Relaxed structures: amorphous Hf65Zr26La9 oxynitride with 15% N

A learned potential made each cell by melting and quenching, and DFT then relaxed it at 0 K.

A cell of the glass, with its volume free (Hf22La3N9O53Zr9), relaxed in r2SCAN+rVV10:
96
Lattice="10.7082 0 0 0 10.7082 0 0 0 10.7082" pbc="T T T"
Zr 1.565 2.441 0.02
Zr 10.033 5.209 0.121
O 1.395 8.578 0.166
O 8.669 3.799 0.424
O 1.382 5.978 0.571
O 3.259 3.315 0.655
Hf 8.89 1.742 0.948
Hf 5.801 5.953 0.929
Hf 8.136 9.178 0.947
O 0.068 2.278 1.335
La 3.059 10.068 1.321
Hf 5.14 2.353 1.415
Hf 0.426 7.631 1.732
Hf 2.964 5.35 1.972
N 7.077 2.368 2.103
O 9.931 5.831 2.122
N 8.617 0.135 2.256
O 4.448 6.799 2.276
O 6.579 9.102 2.365
O 4.834 4.137 2.483
N 6.918 5.932 2.641
O 9.281 8.301 2.641
N 1.039 9.395 2.727
O 5.032 0.834 2.78
N 1.857 6.795 3.127
O 2.016 4.083 3.256
O 2.594 1.176 3.448
Hf 7.022 0.529 3.452
Zr 6.632 3.985 3.54
Hf 8.608 6.589 3.537
O 3.804 9.092 3.515
Hf 5.538 7.923 3.633
Hf 10.018 10.081 3.613
O 10.545 1.152 4.357
Hf 1.347 2.41 4.39
Hf 1.99 8.61 4.386
Hf 4.023 0.285 4.565
Zr 1.19 5.496 4.63
O 7.155 2.128 4.753
O 10.614 3.872 4.84
O 7.997 4.995 4.804
O 10.134 6.538 4.92
O 7.26 7.638 4.904
O 5.828 9.945 4.891
O 8.38 10.26 4.961
O 5.617 4.234 5.334
O 0.12 9.119 5.346
O 4.828 6.863 5.39
O 2.759 10.008 5.742
O 1.877 7.172 5.875
O 4.431 1.569 6.028
O 2.508 4.565 5.993
Zr 9.344 4.567 6.348
Zr 6.583 5.98 6.268
O 1.544 2.073 6.365
Zr 7.166 9.483 6.44
Hf 6.106 2.578 6.456
La 9.882 0.767 6.681
Hf 10.49 7.622 6.735
Hf 3.482 6.209 6.792
O 8.602 6.47 6.984
O 0.286 5.481 7.072
O 7.26 0.745 7.194
O 7.486 4.067 7.239
O 10.023 3.019 7.465
Hf 1.281 3.777 7.647
O 6.534 7.795 7.584
La 2.925 0.502 7.813
O 5.125 5.353 7.766
N 9.132 8.967 7.791
O 5.178 10.128 8.082
O 0.707 10.63 8.093
O 3.668 7.693 8.181
N 5.651 2.679 8.53
O 2.578 5.32 8.519
O 0.879 7.708 8.488
O 2.702 2.731 8.774
Hf 8.25 7.317 8.963
Hf 6.282 0.77 9.163
O 8.771 5.37 9.221
Hf 5.338 8.418 9.229
Zr 4.206 4.098 9.276
Hf 7.488 3.71 9.352
Zr 10.67 9.41 9.511
O 0.505 3.872 9.697
O 7.97 1.801 9.767
Hf 2.45 7.128 9.766
O 6.88 9.718 10.099
N 6.633 7.138 10.273
O 1.931 0.553 10.366
N 9.495 7.732 10.639
O 3.889 8.457 10.584
O 9.453 10.551 10.647
O 4.912 0.987 10.675
O 5.943 4.111 10.651
O 3.906 5.746 10.692

A cell of the glass, with its volume free (Hf23La4N10O55Zr9), relaxed in r2SCAN+rVV10:
101
Lattice="10.7647 0 0 0 10.7647 0 0 0 10.7647" pbc="T T T"
O 7.934 6.026 0.082
O 9.071 0.849 0.151
O 1.602 8.659 0.433
N 3.129 3.961 0.458
Hf 2.664 10.497 0.481
Hf 8.446 9.813 0.708
La 5.621 5.776 0.816
Hf 9.36 4.857 0.994
O 6.995 8.333 1.123
Hf 7.772 2.114 1.156
O 0.308 3.35 1.271
O 4.215 0.989 1.45
O 1.322 0.729 1.486
Hf 0.007 7.904 1.534
O 5.897 3.17 1.638
O 1.502 6.187 1.598
O 6.856 0.176 1.829
Hf 5.311 9.489 1.852
O 4.729 7.564 2.18
Hf 2.081 4.155 2.261
O 9.496 6.503 2.275
O 8.615 3.578 2.368
O 3.288 9.574 2.426
N 9.32 9.251 2.553
O 8.905 1.156 2.727
Hf 2.87 7.383 2.778
O 6.816 5.905 2.923
Hf 7.845 7.571 2.948
Zr 10.471 2.277 3.079
Hf 4.775 2.283 3.173
O 2.639 2.421 3.202
O 3.418 5.344 3.214
O 1.118 8.546 3.175
O 0.479 4.347 3.55
O 6.397 9.089 3.583
Zr 2.475 0.308 3.658
Hf 7.597 0.001 3.929
O 6.709 1.822 4.113
O 0.455 0.6 4.157
O 4.466 0.643 4.255
La 7.298 4.193 4.435
Zr 10.414 9.318 4.372
N 4.824 3.504 4.801
O 3.186 7.374 4.754
O 8.54 8.229 4.765
O 9.554 2.8 4.888
O 8.976 5.517 5.197
Hf 3.991 5.337 5.268
Hf 10.728 4.504 5.426
O 0.103 7.709 5.545
O 2.493 10.346 5.5
O 9.139 10.719 5.533
O 6.6 10.552 5.722
O 1.099 2.822 5.782
O 5.844 6.028 5.822
La 5.184 8.569 5.791
O 2.007 5.132 5.961
Zr 5.599 1.716 6.074
Hf 9.009 7.117 6.432
Hf 10.321 1.555 6.501
Hf 1.711 7.132 6.771
O 3.772 1.693 6.949
O 6.687 3.47 6.926
O 10.669 5.835 7.147
O 3.78 7.064 7.141
O 7.304 8.236 7.098
Zr 2.407 3.28 7.248
O 4.072 4.484 7.328
O 1.338 9.108 7.349
Hf 8.043 10.156 7.376
Hf 2.602 10.71 7.493
N 9.483 3.045 7.627
N 6.729 0.97 7.836
O 1.275 1.528 7.774
Hf 5.873 5.293 7.793
N 4.372 9.665 7.913
O 8.139 5.79 8.044
O 9.693 0.32 8.069
O 9.546 8.253 8.092
Hf 7.456 2.693 8.698
Hf 9.875 4.712 8.665
O 1.277 4.05 8.861
N 1.784 7.091 8.857
Zr 3.97 7.8 9.086
N 5.816 6.866 9.167
Hf 0.522 8.722 9.246
Zr 5.527 10.717 9.243
O 5.83 3.913 9.425
Zr 7.828 7.49 9.408
O 7.34 9.609 9.468
O 1.583 10.476 9.492
O 3.74 1.101 9.678
La 0.177 1.773 9.985
O 6.484 1.606 10.34
N 8.739 3.444 10.293
Hf 1.931 5.56 10.293
O 10.63 5.693 10.376
N 9.679 8.472 10.634
Zr 4.591 2.627 10.737
O 3.604 6.609 10.704
O 4.552 9.396 10.68

A cell of the glass, with its volume free (Hf24La2N10O56Zr10), relaxed in r2SCAN+rVV10:
102
Lattice="10.9108 0 0 0 10.9108 0 0 0 10.9108" pbc="T T T"
Hf 3.17 1.998 0.12
O 4.694 9.173 0.061
O 1.912 10.9 0.083
Zr 3.753 5.185 0.573
O 9.279 9.243 0.582
Hf 8.608 6.017 0.74
Hf 8.683 0.308 0.823
Hf 5.701 7.574 0.942
O 8.335 2.322 1.059
Zr 0.677 4.434 1.079
O 1.436 2.498 1.171
N 4.143 0.611 1.276
O 4.274 3.336 1.323
Zr 2.941 9.619 1.32
O 3.221 7.452 1.379
Zr 6.517 3.427 1.506
O 6.927 10.429 1.582
O 5.568 5.607 1.758
N 10.507 6.412 1.998
O 2.279 5.129 2.127
O 7.814 7.463 2.061
O 10.128 0.166 2.187
Hf 9.978 8.539 2.331
N 8.003 4.784 2.46
N 1.113 8.925 2.477
Zr 0.374 1.653 2.808
O 10.655 3.585 2.799
Hf 1.665 6.91 2.837
O 6.141 2.191 2.974
O 5.706 7.982 3.129
O 3.692 9.788 3.14
Hf 4.211 1.02 3.3
O 2.093 0.821 3.41
Hf 6.693 6.138 3.472
Hf 7.076 9.522 3.642
Hf 9.695 5.077 3.803
O 8.035 0.458 3.99
N 9.088 8.961 4.143
Hf 1.974 9.786 4.265
O 5.601 10.903 4.274
O 0.615 5.891 4.425
O 2.421 7.701 4.568
O 10.713 1.477 4.745
O 4.365 2.481 4.767
O 5.194 5.775 4.793
O 8.254 6.289 4.769
Hf 6.681 1.618 4.935
O 6.697 3.625 5.341
Zr 9.459 10.753 5.347
O 0.415 9.836 5.469
O 9.588 4.053 5.575
La 4.597 8.13 5.59
N 6.808 8.989 5.676
O 3.281 10.479 5.655
Hf 4.694 4.122 5.869
O 8.421 1.708 6.197
Zr 1.44 6.37 6.23
Hf 8.479 7.746 6.248
Hf 10.63 2.448 6.531
O 3.131 5.194 6.6
O 1.44 3.2 6.741
Hf 7.947 3.809 6.883
O 5.886 1.025 6.972
N 10.454 7.236 7.008
O 2.137 8.046 7.109
N 9.066 9.661 7.137
Hf 3.732 0.431 7.366
O 3.928 2.616 7.403
Hf 0.393 9.229 7.382
O 10.875 0.702 7.486
Zr 6.906 10.149 7.536
O 8.201 5.718 7.595
O 4.995 7.034 7.64
O 5.907 4.405 7.683
O 4.847 9.676 7.795
O 7.424 7.998 8.131
O 9.791 3.62 8.184
O 1.145 5.516 8.151
O 2.135 10.379 8.23
Zr 2.431 3.915 8.356
O 7.533 2.628 8.506
Hf 10.107 5.736 8.475
Hf 5.525 2.593 8.787
Hf 6.355 6.268 8.819
La 3.5 8.115 9.021
O 1.825 2.209 9.344
O 10.771 9.462 9.32
O 4.371 0.918 9.425
Zr 0.69 0.511 9.457
Hf 8.802 8.816 9.522
N 7.419 10.419 9.683
O 4.088 3.675 9.774
O 9.655 6.925 9.962
Hf 8.741 3.005 10.057
O 9.827 1.232 10.236
N 4.823 6.478 10.245
O 7.422 4.626 10.516
O 1.977 4.812 10.457
O 7.258 7.324 10.546
O 6.203 2.108 10.71
O 10.004 4.501 10.672
Hf 5.718 0.06 10.887

A cell of the glass, with its volume free (Hf23La4N10O55Zr9), relaxed in r2SCAN+rVV10:
101
Lattice="11.0587 0 0 0 11.0587 0 0 0 11.0587" pbc="T T T"
O 6.881 5.721 0.229
Hf 5.334 7.203 0.336
O 7.334 8.536 0.464
Hf 2.739 4.155 0.686
Zr 2.739 9.272 0.651
O 9.19 2.758 0.919
O 4.234 5.602 1.002
O 10.137 7.917 0.996
Hf 7.361 1.666 1.093
O 4.723 9.064 1.091
O 0.782 4.202 1.228
O 2.811 0.191 1.293
Hf 0.458 6.308 1.291
O 9.591 5.4 1.506
N 8.036 10.818 1.528
N 5.459 0.655 1.599
Zr 8.125 6.875 1.638
Hf 9.831 9.854 1.721
O 0.007 0.391 1.928
O 1.899 7.839 1.888
O 6.128 7.321 2.204
Zr 6.389 9.685 2.215
O 3.551 3.237 2.296
La 5.549 4.655 2.641
O 7.157 2.861 2.716
Hf 3.888 1.374 2.824
O 8.556 8.515 2.988
La 9.259 3.632 3.207
O 7.633 5.568 3.246
O 0.457 6.276 3.406
O 11.057 9.408 3.526
Hf 1.702 7.975 3.89
Hf 0.399 0.436 3.989
O 2.287 0.981 4.025
O 6.098 10.01 4.182
O 10.35 1.927 4.385
O 4.844 1.812 4.471
O 2.994 9.303 4.661
O 2.953 6.643 4.77
Zr 9.571 8.398 4.759
O 5.843 7.354 4.945
O 9.295 6.298 4.961
N 5.334 4.756 5.073
Hf 7.155 5.925 5.214
O 9.096 10.444 5.335
Hf 0.126 5.796 5.435
O 7.877 3.805 5.538
N 1.444 4.193 5.61
N 0.431 7.83 5.691
Hf 5.95 2.946 5.803
Zr 4.295 8.134 5.767
Hf 7.02 10.169 5.937
O 0.725 10.821 6.002
Zr 3.311 4.971 6.062
O 8.043 8.244 6.079
La 3.302 0.755 6.183
O 6.154 0.879 6.449
O 4.096 3.083 6.713
Zr 9.821 0.215 7.082
O 10.328 4.928 7.118
Hf 1.192 9.103 7.118
N 5.72 9.062 7.144
O 7.453 5.841 7.327
O 3.688 6.794 7.282
O 9.794 2.244 7.36
Hf 0.678 3.387 7.41
O 3.131 9.567 7.353
Hf 8.566 3.934 7.473
O 1.94 1.83 7.803
Zr 7.297 7.746 7.941
N 8.064 10.686 7.933
N 6.662 3.146 7.97
N 2.172 4.587 8.13
O 10.843 9.905 8.278
Hf 6.613 1.137 8.478
O 1.138 7.627 8.576
O 4.58 1.303 8.704
Hf 3.472 3.059 8.717
Hf 4.541 9.232 8.895
Hf 2.642 6.314 9.066
O 8.722 8.295 9.23
O 4.479 4.815 9.42
O 5.91 7.685 9.412
O 8.494 4.352 9.503
O 0.089 2.999 9.64
Hf 6.418 4.301 9.809
O 5.87 10.51 9.795
Hf 10.645 8.225 9.904
O 3.232 10.454 9.972
O 7.814 1.096 10.159
O 3.587 7.874 10.198
Hf 7.941 10.083 10.229
O 10.622 6.179 10.346
N 2.923 2.445 10.635
La 0.793 0.938 10.737
O 9.863 10.189 10.739
Hf 10.035 4.171 10.789
O 1.018 9.332 10.791
Zr 4.353 0.851 10.85
O 5.942 2.774 10.915
O 1.991 5.916 10.931

A cell of the glass, with its volume free (Hf23La3N9O55Zr9), relaxed in r2SCAN+rVV10:
99
Lattice="10.9327 0 0 0 10.9327 0 0 0 10.9327" pbc="T T T"
O 6.926 3.976 0.104
O 3.231 8.678 0.245
Hf 2.222 4.626 0.282
O 9.027 10.254 0.328
La 10.296 1.65 0.497
Zr 4.26 2.091 0.529
O 4.006 0.048 0.973
O 0.406 5.26 1.027
O 9.502 7.396 0.998
O 0.924 10.792 0.974
Hf 10.489 9.178 1.115
O 6.044 1.823 1.208
Zr 7.176 0.016 1.406
O 5.687 6.312 1.45
O 7.104 8.767 1.432
Zr 3.936 7.143 1.52
O 8.433 1.563 1.796
O 2.918 2.897 1.883
Zr 2.507 9.937 1.923
Hf 7.731 6.83 1.974
O 2.944 5.532 2.112
O 8.298 4.889 2.343
O 10.925 2.7 2.434
Hf 7.249 3.164 2.379
O 0.968 8.666 2.575
O 5.474 3.744 3.007
O 3.915 8.552 2.985
O 9.512 9.773 3.054
O 6.064 0.098 3.226
Hf 1.612 2.139 3.328
La 10.648 5.095 3.339
O 2.68 0.274 3.449
O 9.209 7.08 3.617
Hf 3.727 4.336 3.652
O 6.698 7.227 3.753
O 7.832 2.501 4.234
N 1.68 4.05 4.183
Hf 10.617 8.572 4.292
Zr 4.514 0.488 4.542
Hf 4.989 7.813 4.597
O 3.507 2.439 4.682
O 0.924 7.049 4.738
La 7.751 10.568 4.809
N 4.023 5.915 5.027
O 0.759 1.716 5.193
Hf 7.979 6.595 5.299
O 5.501 9.628 5.372
O 6.95 4.895 5.569
O 5.936 1.252 5.759
O 9.629 5.416 5.752
O 9.06 8.278 5.94
O 3.357 8.504 5.934
N 0.19 9.865 5.922
Hf 7.182 2.942 6.044
Hf 1.843 3.228 6.057
Hf 2.332 6.65 6.109
O 3.447 0.317 6.405
N 6.234 7.318 6.423
Zr 10.577 0.917 6.727
O 5.233 3.456 6.654
N 8.57 0.626 6.775
O 1.287 5.051 6.812
Hf 5.289 5.483 6.873
Hf 2.031 9.881 6.946
O 8.636 3.576 7.351
Hf 5.025 8.644 7.425
Hf 4.741 1.617 7.537
Hf 10.284 4.786 7.524
O 0.368 2.797 7.569
O 3.03 2.77 7.608
O 1.257 7.968 7.587
Hf 10.13 8.575 7.603
N 3.777 6.631 7.843
O 5.642 10.561 8.009
N 0.874 0.152 8.266
O 6.581 2.136 8.328
O 9.929 6.697 8.307
Zr 7.629 0.35 8.647
O 6.43 5.009 8.599
O 3.284 9.299 8.575
O 8.595 9.275 8.74
Hf 1.914 1.795 8.941
Hf 7.86 3.53 9.289
Zr 2.479 7.458 9.342
O 5.633 8.252 9.441
N 3.825 1.144 9.504
O 9.629 4.505 9.599
O 1.332 5.682 9.635
O 8.718 1.734 9.677
Hf 4.521 10.168 10.065
Hf 7.445 8.617 10.34
Zr 5.678 5.44 10.403
Hf 10.415 6.254 10.445
O 0.448 8.134 10.356
N 6.523 10.557 10.431
O 1.435 2.838 10.535
O 4.165 3.9 10.569
O 3.598 6.242 10.644
O 7.515 6.61 10.694

A cell of the glass, with its volume free (Hf23La4N10O55Zr9), relaxed in r2SCAN+rVV10:
101
Lattice="11.0584 0 0 0 11.0584 0 0 0 11.0584" pbc="T T T"
Zr 4.664 9.161 0.011
N 10.783 7.366 0.051
O 8.145 8.832 0.055
Zr 10.187 9.29 0.406
O 3.03 10.872 0.57
O 6.826 5.032 0.655
O 2.006 5.378 0.747
Hf 7.579 6.866 0.777
O 0.065 0.547 0.899
O 4.275 3.519 0.876
O 5.624 10.646 0.943
O 3.428 7.976 1.075
Zr 4.477 1.276 1.234
O 1.036 9.222 1.177
Hf 1.442 7.205 1.348
O 6.029 8.045 1.517
O 10.882 3.169 1.59
Hf 2.113 3.672 1.698
O 8.843 6.294 2.227
Hf 1.656 10.827 2.174
Hf 5.972 4.227 2.323
O 2.679 1.696 2.408
O 9.276 9.041 2.357
O 8.304 0.87 2.601
O 5.622 2.211 2.649
Zr 10.152 1.427 2.657
La 7.116 9.991 2.713
O 7.861 3.78 2.796
Hf 4.527 7.541 2.888
O 5.533 5.943 3.14
O 0.338 7.34 3.058
O 3.496 3.994 3.244
Hf 9.696 4.498 3.156
O 0.934 4.511 3.323
O 2.705 6.736 3.36
O 2.522 9.444 3.449
O 4.487 0.344 3.543
N 0.26 0.087 3.647
Hf 9.447 7.565 3.805
Hf 4.148 2.25 4.247
N 9.87 2.745 4.276
N 5.087 8.801 4.374
La 7.523 2.002 4.623
O 5.796 3.718 4.626
Zr 2.325 5.055 4.573
Hf 1.431 8.119 4.631
N 9.464 5.515 4.922
N 7.833 7.872 4.973
Hf 3.715 10.283 4.952
O 7.234 10.758 5.027
O 2.581 1.197 5.384
O 10.684 8.103 5.509
Hf 0.644 0.356 5.576
O 3.409 3.595 5.749
O 2.244 6.766 5.827
Hf 6.466 9.157 5.843
O 5.253 1.751 6.129
Hf 10.112 3.761 6.162
N 1.828 9.619 6.155
O 1.119 4.53 6.342
Hf 8.345 6.497 6.491
Hf 5.384 3.931 6.558
O 10.208 10.521 6.626
N 0.19 2.042 6.721
O 8.418 2.745 6.849
N 4.685 10.132 6.8
Hf 2.045 2.713 7.03
O 4.305 5.601 6.972
O 6.814 5.277 7.224
O 6.771 7.873 7.489
Hf 10.982 8.957 7.554
O 9.463 5.127 7.682
Hf 2.345 5.972 7.688
O 9.276 7.803 7.871
Hf 3.117 9.261 7.877
Zr 5.222 0.707 8.071
La 9.332 0.96 8.167
O 0.72 7.08 8.205
O 3.101 1.434 8.26
O 5.605 2.89 8.36
Hf 5.367 6.651 8.441
O 7.058 10.699 8.428
O 2.574 4.105 8.547
N 3.489 7.442 8.606
O 1.43 9.917 8.865
Zr 7.831 8.864 9.104
O 0.413 1.296 9.305
La 7.667 4.109 9.322
O 9.787 9.765 9.326
Zr 10.284 6.299 9.418
O 4.045 10.31 9.365
O 5.241 5.083 9.64
Hf 2.194 0.54 9.854
Zr 4.055 3.461 9.888
O 8.209 6.453 9.887
O 5.945 8.095 9.897
O 10.734 4.471 9.971
O 8.986 2.323 10.104
O 4.731 1.553 10.274
Hf 10.886 2.637 10.67
O 2.065 2.524 10.89
